Relaxed structures from a DFT study of the threading mixed (a+c) dislocation in InN (P63mc)

They can include metastable forms and reference structures, such as a clean host or a free molecule. Learned potentials proposed many of the starting structures, and made any amorphous part.

A clean dipole's atoms and cell (168 In and 168 N atoms), relaxed in r2SCAN:
336
Lattice="21.3338 -21.5099 2.576 20.9905 21.5099 -3.6762 0 0 5.7221" pbc="T T T"
N 18.796 13.311 -2.176
N 24.076 10.222 -2.103
N 22.365 13.301 -2.075
N 25.887 13.321 -2.131
N 17.148 16.486 -2.12
N 20.76 16.394 -1.963
In 31.151 8.249 -1.859
N 24.314 16.395 -1.95
In 15.181 11.297 -1.805
In 29.367 11.272 -1.698
N 19.378 19.49 -1.729
N 22.907 19.465 -1.72
In 17.001 14.378 -1.579
In 27.649 8.233 -1.499
In 18.724 11.227 -1.532
In 25.848 11.275 -1.467
In 27.671 14.342 -1.48
In 29.555 5.222 -1.421
In 20.558 8.149 -1.397
In 24.134 8.194 -1.353
In 22.3 11.241 -1.415
In 20.582 14.312 -1.388
In 24.142 14.327 -1.36
In 18.982 17.409 -1.254
In 22.551 5.118 -1.159
In 26.091 5.147 -1.195
In 22.557 17.392 -1.19
In 39.266 1.045 -0.956
In 31.746 2.306 -1.04
In 35.783 1.443 -0.93
In 24.778 2.075 -0.85
In 28.29 2.111 -0.924
In 21.169 20.473 -0.939
In 21.261 2.047 -0.844
In 33.665 -0.569 -0.714
N 36.135 5.248 -0.652
N 12.783 2.05 -0.591
In 26.928 -0.986 -0.5
In 30.41 -0.917 -0.511
In 37.982 4.185 -0.378
N 7.907 5.165 -0.324
In 14.279 0.605 -0.218
In 29.174 -4.036 -0.117
N 11.558 5.079 -0.144
N 9.885 8.216 -0.097
N 34.818 -4.844 -0.049
In 3.989 1.014 0.028
In 7.503 1.018 0.012
In 10.997 0.952 -0.001
In 32.803 -3.916 0.106
N 32.81 5.24 0.107
N 11.72 11.339 0.065
In 31.164 -7.074 0.24
In 18.696 -4.191 0.216
N 13.494 8.118 0.192
In 6.098 4.106 0.262
In 9.667 4.077 0.332
N 31.065 8.264 0.297
N 15.314 4.848 0.403
N 15.233 11.316 0.387
In 34.645 4.316 0.52
In 8.051 7.189 0.469
N 29.307 11.296 0.461
In 34.742 -6.962 0.603
In 13.297 3.945 0.566
N 17.005 8.084 0.562
N 17.044 14.408 0.607
N 29.495 5.185 0.734
In 11.614 7.115 0.661
N 27.61 8.224 0.661
N 18.753 11.239 0.651
N 25.818 11.288 0.698
N 27.62 14.385 0.684
In 17.099 -7.239 0.81
N 13.577 -5.196 0.753
In 32.888 7.269 0.764
N 20.582 8.132 0.784
N 24.131 8.178 0.817
N 22.301 11.248 0.759
N 20.586 14.34 0.789
N 24.116 14.359 0.81
N 11.826 -8.219 0.917
N 37.173 -1.866 0.858
N 18.97 4.987 0.895
In 13.428 10.209 0.884
N 18.98 17.46 0.929
N 22.571 5.075 1.019
N 26.09 5.11 0.972
In 15.19 6.963 1.047
In 31.123 10.287 0.974
N 22.529 17.442 0.986
In 36.687 -3.965 1.09
N 31.806 2.194 1.121
In 15.176 13.402 1.081
In 15.414 -4.258 1.184
N 39.272 1.121 1.22
N 35.77 1.496 1.233
In 16.936 10.183 1.205
N 21.131 20.535 1.233
N 8.363 -8.204 1.321
N 17.767 1.846 1.349
N 21.289 1.99 1.333
N 24.808 2.028 1.325
N 28.325 2.053 1.252
In 29.415 7.247 1.267
In 27.609 10.267 1.306
In 13.658 -7.235 1.387
N 10.216 -5.165 1.352
N 33.62 -0.537 1.432
In 31.282 4.236 1.365
In 18.786 7.097 1.417
In 20.517 10.21 1.413
In 24.085 10.239 1.45
In 18.766 13.302 1.361
In 25.897 13.317 1.426
In 17.105 16.439 1.407
In 25.921 7.183 1.514
In 22.352 13.294 1.473
In 11.887 -10.245 1.576
N 6.817 -5.104 1.621
In 17.185 3.938 1.553
In 22.377 7.159 1.56
In 20.735 16.363 1.578
In 24.3 16.372 1.601
N 12.42 -2.176 1.685
N 16.358 -1.569 1.742
N 23.433 -1.072 1.702
N 26.955 -1.042 1.673
N 30.436 -0.986 1.655
In 39.01 -0.984 1.66
In 27.877 4.122 1.693
N 8.951 -2.027 1.828
N 19.89 -1.159 1.765
In 35.674 -0.667 1.844
In 20.808 4.067 1.768
In 24.373 4.1 1.797
N 37.903 4.285 1.766
In 19.353 19.442 1.816
In 22.881 19.432 1.827
In 10.17 -7.221 1.901
N 5.438 -2.026 1.922
N 14.23 0.572 1.933
In 12.015 -4.236 1.978
N 25.633 -4.123 2.021
In 30.158 1.126 2.038
N 22.098 -4.153 2.105
N 29.217 -4.095 2.066
In 23.086 1.018 2.144
In 26.608 1.047 2.108
In 33.714 1.689 2.077
In 37.596 2.198 2.094
N 25.657 -16.346 2.218
N 11.02 1.014 2.166
In 19.602 0.952 2.168
N 4.012 1.051 2.2
N 7.531 1.061 2.183
N 22.126 -16.345 2.3
N 24.045 -7.199 2.295
N 27.606 -7.175 2.268
In 8.599 -4.099 2.308
N 32.881 -3.975 2.301
In 16.287 0.645 2.342
N 24.05 -13.303 2.385
N 27.613 -13.284 2.355
N 25.876 -10.242 2.371
N 29.46 -10.209 2.423
N 31.207 -7.101 2.424
N 18.618 -4.303 2.365
N 6.124 4.142 2.439
N 18.665 -16.272 2.52
N 22.335 -10.265 2.49
N 20.522 -7.258 2.506
In 5.103 -4.096 2.452
In 25.232 -2.041 2.489
In 28.751 -2.005 2.487
In 32.292 -1.858 2.453
N 9.71 4.128 2.515
In 21.804 -20.509 2.646
N 20.532 -13.28 2.574
In 21.715 -2.073 2.552
In 14.3 -1.623 2.608
In 10.775 -1.093 2.589
N 34.464 4.019 2.589
N 8.077 7.217 2.646
In 18.209 -2.225 2.651
In 3.698 -1.027 2.717
In 7.228 -1.022 2.67
N 18.798 -10.266 2.79
N 34.81 -6.957 2.804
In 23.899 -5.119 2.833
In 27.439 -5.087 2.805
N 13.373 4.01 2.761
N 11.658 7.138 2.845
In 23.896 -17.424 2.867
N 17.012 -13.277 2.94
In 31.064 -4.987 2.943
In 12.875 1.886 2.946
In 36.263 5.135 2.929
N 32.798 7.208 2.919
In 20.404 -17.43 3
In 25.834 -14.333 3.009
In 25.841 -8.178 3.002
N 17.013 -7.229 2.965
In 20.438 -5.183 3.025
In 2.272 2.046 2.994
In 9.321 2.038 2.978
In 5.794 2.063 2.965
In 22.311 -14.348 3.116
In 24.128 -11.272 3.111
In 27.666 -11.237 3.069
In 22.334 -8.217 3.13
In 29.406 -8.129 3.051
N 13.47 10.203 3.076
N 31.055 10.257 3.132
In 31.228 -11.227 3.189
N 15.298 -10.25 3.239
In 7.923 5.132 3.218
N 15.249 6.958 3.247
In 20.617 -11.269 3.32
In 32.988 -8.071 3.285
N 15.223 -4.011 3.26
N 36.727 -3.898 3.289
N 15.22 13.401 3.277
In 18.833 -14.31 3.389
In 11.549 5.028 3.384
N 29.35 7.184 3.426
In 9.865 8.201 3.439
N 16.974 10.168 3.397
N 13.537 -13.239 3.453
In 18.839 -8.231 3.454
N 13.563 -7.184 3.544
In 34.752 -4.849 3.458
N 31.176 4.092 3.52
N 27.57 10.243 3.467
In 16.996 -5.172 3.563
N 18.817 7.065 3.602
N 20.534 10.197 3.592
In 11.677 11.333 3.595
In 17.119 -11.273 3.698
N 11.806 -10.212 3.732
N 17.207 3.866 3.75
In 32.997 5.21 3.676
N 22.371 7.122 3.734
N 25.884 7.136 3.68
In 13.435 8.1 3.718
N 38.971 -0.914 3.83
In 15.355 -14.278 3.865
N 27.814 4.042 3.857
In 15.238 4.849 3.91
In 15.375 -8.242 3.957
N 35.617 -0.593 4.004
N 20.794 4.006 3.95
N 24.333 4.033 3.97
N 10.095 -7.165 4.058
N 11.908 -4.106 4.128
In 16.956 8.082 4.09
In 13.627 -11.238 4.182
N 30.078 1.026 4.216
N 33.652 1.496 4.234
In 13.752 -5.184 4.323
N 19.555 0.876 4.336
N 23.037 0.943 4.315
N 26.544 0.966 4.282
N 37.621 2.334 4.257
In 37.148 -1.95 4.394
In 18.923 5.041 4.422
In 11.912 -8.21 4.484
N 8.531 -4.029 4.471
N 16.229 0.555 4.498
N 5.055 -4.04 4.621
N 32.19 -2.033 4.636
N 21.671 -2.151 4.723
N 25.186 -2.115 4.661
N 28.703 -2.091 4.66
N 21.817 -20.463 4.819
N 18.24 -2.36 4.817
N 14.243 -1.452 4.754
N 7.168 -0.955 4.843
N 10.706 -1.007 4.765
In 8.407 -8.206 4.886
In 10.275 -5.2 4.921
N 3.65 -0.968 4.889
In 17.74 1.927 4.885
N 23.906 -17.388 5.038
N 23.851 -5.172 5.001
N 27.414 -5.132 4.983
N 31.065 -5.046 5.135
N 5.751 2.119 5.137
N 20.387 -17.38 5.165
N 25.84 -14.307 5.18
N 27.672 -11.231 5.244
N 25.821 -8.196 5.173
N 29.417 -8.148 5.233
N 20.371 -5.26 5.181
In 6.823 -5.129 5.18
In 12.371 -2.287 5.249
In 23.416 -1.012 5.249
N 2.226 2.103 5.164
N 9.28 2.109 5.151
N 22.291 -14.32 5.282
N 24.108 -11.266 5.277
N 22.285 -8.241 5.291
In 16.371 -1.486 5.291
In 19.885 -1.069 5.307
N 31.26 -11.224 5.373
In 8.923 -2.078 5.377
N 18.779 -14.277 5.544
N 20.566 -11.263 5.48
N 33.037 -8.086 5.48
In 5.413 -2.06 5.471
N 18.753 -8.261 5.612
In 25.612 -4.072 5.567
In 20.096 -19.459 5.655
N 16.853 -5.266 5.705
In 22.106 -4.092 5.658
In 25.692 -16.38 5.769
In 24.053 -7.16 5.85
In 27.589 -7.137 5.816
In 22.179 -16.39 5.857
In 24.083 -13.315 5.942
In 27.621 -13.294 5.903
N 17.041 -11.283 5.854
In 25.885 -10.226 5.923
N 15.26 -14.31 6.02
In 29.443 -10.199 5.965
In 18.734 -16.343 6.088
In 20.589 -13.302 6.138
In 22.37 -10.251 6.051
N 15.277 -8.268 6.109
In 20.565 -7.217 6.071
N 13.542 -11.26 6.336
In 18.861 -10.27 6.353
In 17.095 -13.316 6.506
In 15.379 -10.275 6.806
In 13.634 -13.274 7.021
N 20.051 -19.39 7.825

A clean dipole's atoms and cell (168 In and 168 N atoms), relaxed in r2SCAN:
336
Lattice="20.9921 -21.5089 2.0463 21.33 21.5089 -3.1498 0 0 5.7221" pbc="T T T"
N 25.897 16.273 -2.453
In 27.705 11.24 -2.054
N 20.697 13.289 -1.899
N 13.67 13.38 -1.775
In 25.975 14.243 -1.796
N 22.581 16.327 -1.826
N 17.218 13.334 -1.743
In 24.211 11.226 -1.585
N 19.177 16.402 -1.588
In 22.486 8.208 -1.35
In 20.696 11.246 -1.254
In 22.503 14.266 -1.292
N 21.411 19.459 -1.308
In 11.855 8.21 -1.198
In 24.369 17.276 -1.196
In 20.902 5.132 -1.055
N 34.45 5.263 -1.055
In 15.441 8.218 -1.086
In 18.985 8.196 -1.133
In 13.605 11.303 -1.145
In 17.173 11.273 -1.109
In 37.495 1.015 -0.987
In 41.007 0.989 -1.014
In 13.824 5.15 -0.981
In 17.389 5.141 -0.958
In 19.008 14.329 -1.046
In 15.465 14.354 -0.999
In 33.964 1.072 -0.929
In 30.45 1.489 -0.944
In 20.964 17.391 -0.867
In 17.46 17.412 -0.763
In 36.184 4.095 -0.578
N 32.831 8.264 -0.624
In 25.077 -0.949 -0.514
N 30.932 5.268 -0.531
N 31.119 11.286 -0.382
In 32.774 4.193 -0.298
In 34.643 7.219 -0.166
N 29.394 -4.845 -0.11
In 5.421 0.572 -0.125
N 29.355 8.27 -0.127
In 27.377 -3.942 0.053
In 2.166 0.92 0.078
N 27.62 11.263 0.1
N 27.656 5.199 0.239
In 31.177 7.242 0.296
N 33.05 -4.983 0.382
N 25.904 8.222 0.403
N 25.885 14.305 0.359
In 29.27 -6.959 0.535
N 36.65 -5.072 0.506
N 6.574 4.846 0.539
In 29.457 10.277 0.57
N 24.143 11.255 0.572
In 31.016 -10.179 0.693
In 4.559 3.919 0.694
In 29.493 4.261 0.67
N 8.308 8.111 0.719
In 8.102 -7.228 0.778
N 35.368 -1.987 0.82
N 38.886 -2.025 0.811
N 31.846 -1.843 0.836
N 24.295 5.168 0.839
N 22.441 8.206 0.808
In 27.711 13.276 0.785
In 32.866 -7.093 0.905
In 27.736 7.238 0.873
N 20.658 11.269 0.907
N 22.437 14.328 0.866
In 31.264 -3.935 1.04
N 10.237 5.027 1.044
N 11.884 8.202 0.988
N 18.975 8.191 1.032
N 13.622 11.315 1.033
N 24.263 17.42 0.96
In 6.402 -4.312 1.11
N 20.896 5.107 1.109
N 15.453 8.211 1.089
In 25.965 10.247 1.062
N 17.164 11.29 1.06
N 18.972 14.376 1.121
In 26.084 16.302 1.116
N 41.033 1.046 1.159
N 37.511 1.075 1.188
N 30.438 1.572 1.229
N 26.499 2.179 1.172
N 13.848 5.119 1.201
N 17.402 5.118 1.214
N 15.459 14.39 1.174
In 34.888 -4.064 1.254
N 33.969 1.162 1.251
N 23.031 2.03 1.315
In 24.239 13.263 1.303
N 20.901 17.47 1.297
N 28.309 -0.568 1.42
N 8.929 1.869 1.447
N 12.468 2.023 1.435
N 15.996 2.048 1.444
N 19.518 2.029 1.409
In 24.248 7.224 1.388
N 17.42 17.479 1.41
In 26.094 4.238 1.465
In 22.454 10.241 1.464
In 37.165 -1.015 1.63
In 40.687 -1.044 1.594
N 36.177 4.155 1.591
In 10.09 7.135 1.585
In 11.812 10.285 1.631
N 3.562 -2.19 1.71
N 21.61 -1.058 1.671
N 14.564 -1.044 1.731
N 18.092 -1.048 1.688
N 25.099 -1.011 1.654
In 33.681 -0.949 1.655
In 8.442 3.968 1.678
In 20.76 7.17 1.683
In 18.936 10.237 1.696
In 15.388 10.271 1.749
In 20.736 13.279 1.664
In 22.642 16.29 1.741
N 7.526 -1.493 1.821
N 11.028 -1.118 1.808
In 30.366 -0.642 1.829
In 22.678 4.102 1.796
In 13.67 7.201 1.775
In 17.23 7.185 1.804
In 17.221 13.318 1.81
In 13.646 13.363 1.766
N 20.162 -16.374 1.896
N 16.599 -16.335 1.914
N 20.204 -4.138 1.927
In 12.071 4.104 1.91
In 19.182 4.099 1.939
N 32.696 4.306 1.851
N 23.813 -16.46 2.048
N 16.653 -4.118 1.95
N 23.79 -4.125 2.003
N 5.376 0.54 2.021
In 39.311 2.044 1.975
In 35.794 2.076 2.038
In 15.645 4.121 1.974
N 34.6 7.261 1.992
In 19.178 16.365 1.967
N 22.164 -13.358 2.145
N 18.569 -13.31 2.086
N 18.587 -7.199 2.093
N 22.158 -7.213 2.134
N 13.134 -4.127 2.078
In 24.855 1.096 2.076
In 28.379 1.627 2.096
In 32.288 2.227 2.138
N 15.033 -13.266 2.204
N 20.42 -10.275 2.156
N 16.855 -10.241 2.19
N 15.038 -7.187 2.195
N 27.452 -4.007 2.249
N 2.192 0.989 2.244
In 10.765 0.987 2.249
In 14.259 1.04 2.226
In 17.778 1.03 2.205
In 21.308 1.025 2.157
In 21.376 19.402 2.238
N 24.007 -10.282 2.286
N 25.738 -7.134 2.333
N 25.785 -13.42 2.393
N 13.314 -10.243 2.393
N 9.659 -4.282 2.355
In 26.954 -1.883 2.433
In 7.43 0.67 2.432
In 21.922 -17.47 2.519
In 18.36 -17.434 2.481
N 11.526 -7.23 2.457
In 19.873 -2.059 2.453
In 16.352 -2.043 2.482
In 23.401 -2.035 2.465
In 34.517 5.186 2.511
N 31.091 7.232 2.451
N 27.55 -10.199 2.564
In 12.842 -2.048 2.568
In 1.914 -1.122 2.627
In 20.336 -14.369 2.729
N 29.329 -6.954 2.735
In 18.439 -5.127 2.681
In 22.003 -5.129 2.706
In 9.352 -2.195 2.683
In 5.47 -1.685 2.666
N 29.301 4.013 2.746
N 29.376 10.252 2.725
In 16.801 -14.347 2.763
In 18.632 -11.28 2.836
In 20.368 -8.213 2.815
In 14.926 -5.117 2.77
In 23.911 -14.433 2.875
In 22.19 -11.307 2.878
N 31.054 -10.165 2.885
In 16.831 -8.192 2.854
In 23.945 -8.197 2.927
N 8.007 -7.196 2.933
In 25.629 -5.025 2.872
N 4.637 3.978 2.889
In 32.917 8.234 2.94
N 27.615 13.242 2.938
In 15.118 -11.255 2.964
In 11.481 -5.164 3.001
In 4.048 1.861 3.042
In 31.074 5.174 3.049
N 27.641 7.186 3.03
In 25.758 -11.33 3.083
In 13.337 -8.204 3.051
N 32.897 -7.061 3.089
In 27.49 -14.545 3.238
In 27.515 -8.097 3.206
N 6.221 -4.015 3.178
N 31.287 -3.863 3.237
N 25.884 10.214 3.219
In 31.196 11.276 3.184
In 11.609 -11.236 3.267
In 29.261 -11.293 3.405
In 9.843 -8.19 3.419
In 29.318 -4.846 3.397
N 34.874 -4.003 3.437
In 29.453 8.244 3.443
In 8.02 -5.132 3.518
N 24.174 7.167 3.544
N 24.152 13.248 3.459
In 31.036 -8.078 3.578
N 25.987 4.108 3.615
N 22.394 10.216 3.623
N 40.623 -0.963 3.768
N 33.634 -0.873 3.822
N 37.116 -0.94 3.802
In 27.83 5.186 3.809
N 10.132 7.105 3.771
N 20.708 7.128 3.847
N 11.842 10.273 3.815
In 33.003 -5.038 3.909
N 8.482 3.9 3.877
N 18.906 10.224 3.861
N 15.389 10.264 3.922
In 36.63 -5.114 4.05
N 30.308 -0.553 3.985
N 22.609 4.032 3.958
In 6.507 4.852 4.046
N 13.674 7.173 3.953
N 17.205 7.154 3.974
In 25.99 8.213 3.97
N 39.264 2.119 4.147
N 19.134 4.043 4.108
N 12.069 4.052 4.093
N 15.618 4.071 4.149
N 28.322 1.455 4.241
N 35.75 2.154 4.209
In 8.265 8.11 4.245
N 21.247 0.958 4.33
N 24.785 1.01 4.252
N 32.319 2.363 4.303
In 38.857 -2.071 4.358
In 35.34 -2.044 4.365
In 31.819 -1.924 4.372
N 10.726 0.917 4.419
N 14.22 0.978 4.397
N 17.729 0.971 4.377
In 24.354 5.202 4.408
N 19.831 -2.116 4.625
N 23.359 -2.106 4.639
N 26.862 -2.047 4.619
N 7.373 0.596 4.592
In 10.194 5.074 4.571
N 18.381 -17.383 4.656
N 21.965 -17.41 4.701
N 12.797 -2.117 4.737
N 16.306 -2.1 4.652
In 26.45 2.29 4.737
N 9.377 -2.331 4.846
N 5.408 -1.493 4.823
N 1.835 -1.023 4.805
N 16.793 -14.307 4.93
N 20.354 -14.331 4.903
N 14.873 -5.161 4.934
N 18.404 -5.161 4.852
N 21.987 -5.161 4.886
In 23.003 2.081 4.864
N 18.624 -11.265 5.006
N 16.797 -8.204 5.02
N 20.36 -8.222 4.99
In 28.358 -0.601 4.992
In 8.904 1.953 4.983
In 12.443 2.071 4.98
In 15.97 2.081 4.991
In 19.492 2.063 4.959
In 21.499 -19.5 5.123
N 23.954 -14.405 5.059
N 22.207 -11.297 5.057
N 15.082 -11.242 5.125
N 23.965 -8.213 5.113
N 25.638 -5.076 5.066
N 13.279 -8.226 5.209
N 11.412 -5.235 5.155
In 18.069 -1.011 5.237
In 21.583 -1.015 5.221
N 3.946 2.036 5.225
N 25.8 -11.335 5.275
In 3.503 -2.302 5.271
In 14.55 -0.997 5.28
In 20.187 -16.419 5.441
N 27.557 -14.549 5.438
N 11.545 -11.24 5.425
N 27.574 -8.115 5.402
In 7.539 -1.44 5.381
In 11.022 -1.042 5.354
In 16.647 -16.387 5.469
In 16.643 -4.083 5.501
In 20.178 -4.102 5.472
In 23.747 -4.074 5.542
In 23.811 -16.519 5.577
In 18.589 -13.329 5.637
N 29.314 -11.313 5.597
N 9.759 -8.23 5.575
In 18.581 -7.174 5.644
In 13.151 -4.076 5.634
In 22.154 -13.377 5.686
In 20.413 -10.269 5.704
In 16.876 -10.234 5.746
In 22.132 -7.186 5.679
N 7.891 -5.245 5.66
In 15.082 -13.29 5.765
In 23.975 -10.279 5.824
N 31.085 -8.081 5.772
In 15.058 -7.158 5.751
In 25.735 -13.435 5.919
In 25.694 -7.112 5.871
In 9.738 -4.181 5.933
In 13.365 -10.238 5.955
In 11.58 -7.197 6.024
In 27.508 -10.206 6.094
N 21.451 -19.414 7.295
